Relaxed structures: Pnnm InS(010) on P21/m In6S7(001)

2 cells of InS(010) on 1 of In6S7(001), with [001] along [010]; the film is strained by +1.7% and −1.7% in the plane and +0.3% along its normal. The learned potential PET-MAD placed the film on the substrate, for up to three pairs of terminations. DFT then relaxed up to 6 Å on each side of the interface, with the rest of the substrate held and the rest of the film rigid, and the same atoms of each slab alone.

The interface (44 In and 48 S atoms), relaxed in r2SCAN+rVV10:
92
Lattice="3.8858 0 0 0 9.1297 0 0 0 76.8" pbc="T T F"
S 2.909 2.043 8.336
In 0.966 0.602 9.364
S 2.907 8.005 9.562
In 2.911 3.387 10.467
In 2.91 6.072 11.178
S 0.969 2.06 11.485
S 0.967 6.822 12.652
In 2.925 0.191 13.024
S 2.914 3.964 14.032
In 0.971 5.416 14.871
S 0.971 1.024 15.101
In 2.914 2.481 16.097
S 2.914 7.007 16.08
S 0.971 4.149 17.175
In 0.971 8.675 17.159
S 2.914 1.002 18.154
In 2.914 5.74 18.385
S 0.971 7.192 19.224
In 0.971 1.531 20.421
S 2.914 4.174 20.453
In 0.971 5.013 21.868
S 2.914 8.974 22.091
In 0.971 7.532 22.998
S 0.971 2.985 23.521
In 2.914 1.302 24.264
S 2.914 5.826 24.952
S 0.971 8.881 25.146
In 0.971 4.276 25.834
S 2.914 2.593 26.577
In 2.914 7.176 27.099
S 0.971 5.734 28.006
In 2.914 0.565 28.23
S 0.971 1.404 29.645
In 2.914 4.047 29.677
S 2.914 7.516 30.874
In 0.971 8.967 31.713
S 0.971 4.576 31.943
S 2.914 1.429 32.922
In 2.914 6.032 32.939
In 0.971 3.097 34.001
S 0.971 7.7 34.017
S 2.914 4.553 34.996
In 2.914 0.162 35.227
S 0.971 1.614 36.066
In 0.951 5.28 37.154
S 2.892 7.795 37.34
S 2.916 3.527 38.728
In 0.944 8.529 38.821
In 0.968 2.059 39.518
S 0.909 6.664 40.492
In 2.86 4.983 40.933
S 0.995 3.265 41.699
S 3.328 0.342 42.966
S 2.709 5.608 43.374
In 0.706 7.165 43.725
In 1.337 1.802 43.804
In 1.285 3.244 46.258
In 1.222 7.897 46.336
S 3.216 4.863 46.644
S 3.155 0.401 46.672
S 1.245 2.626 48.728
S 1.245 7.19 48.728
In 3.19 1.015 49.095
In 3.19 5.58 49.095
In 3.187 4.522 51.661
In 3.187 9.086 51.661
S 1.246 2.912 52.029
S 1.246 7.477 52.029
S 3.188 0.627 54.094
S 3.188 5.192 54.094
In 1.244 2.239 54.46
In 1.244 6.804 54.46
In 1.247 3.295 57.029
In 1.247 7.859 57.029
S 3.188 0.338 57.396
S 3.188 4.903 57.396
S 1.245 2.626 59.461
S 1.245 7.19 59.461
In 3.19 1.015 59.827
In 3.19 5.58 59.827
In 3.187 4.522 62.394
In 3.187 9.086 62.394
S 1.246 2.912 62.762
S 1.246 7.477 62.762
S 3.189 0.625 64.85
S 3.189 5.19 64.85
In 1.246 2.239 65.187
In 1.246 6.804 65.187
In 1.238 3.634 67.577
In 1.238 8.198 67.577
S 3.183 0.117 68.602
S 3.183 4.682 68.602

The strained slab of Pnnm InS(010) alone (20 In and 20 S atoms), relaxed in r2SCAN+rVV10:
40
Lattice="3.8858 0 0 0 9.1297 0 0 0 40.32" pbc="T T F"
S 2.588 6.083 7.139
S 0.243 0.643 7.723
In 0.636 7.119 8.124
In 2.182 1.483 9.048
In 1.085 7.575 10.84
In 1.294 3.37 10.897
S 3.224 4.969 11.232
S 3.049 0.186 11.285
S 1.177 2.637 13.334
S 1.177 7.202 13.334
In 3.122 1.027 13.7
In 3.122 5.592 13.7
In 3.119 4.533 16.267
In 3.119 9.098 16.267
S 1.177 2.924 16.635
S 1.177 7.489 16.635
S 3.12 0.639 18.7
S 3.12 5.204 18.7
In 1.175 2.251 19.065
In 1.175 6.816 19.065
In 1.179 3.306 21.635
In 1.179 7.871 21.635
S 3.12 0.35 22.001
S 3.12 4.915 22.001
S 1.177 2.637 24.066
S 1.177 7.202 24.066
In 3.122 1.027 24.433
In 3.122 5.592 24.433
In 3.119 4.533 26.999
In 3.119 9.098 26.999
S 1.177 2.924 27.367
S 1.177 7.489 27.367
S 3.121 0.636 29.455
S 3.121 5.201 29.455
In 1.178 2.251 29.792
In 1.178 6.816 29.792
In 1.17 3.645 32.182
In 1.17 8.21 32.182
S 3.115 0.129 33.208
S 3.115 4.694 33.208
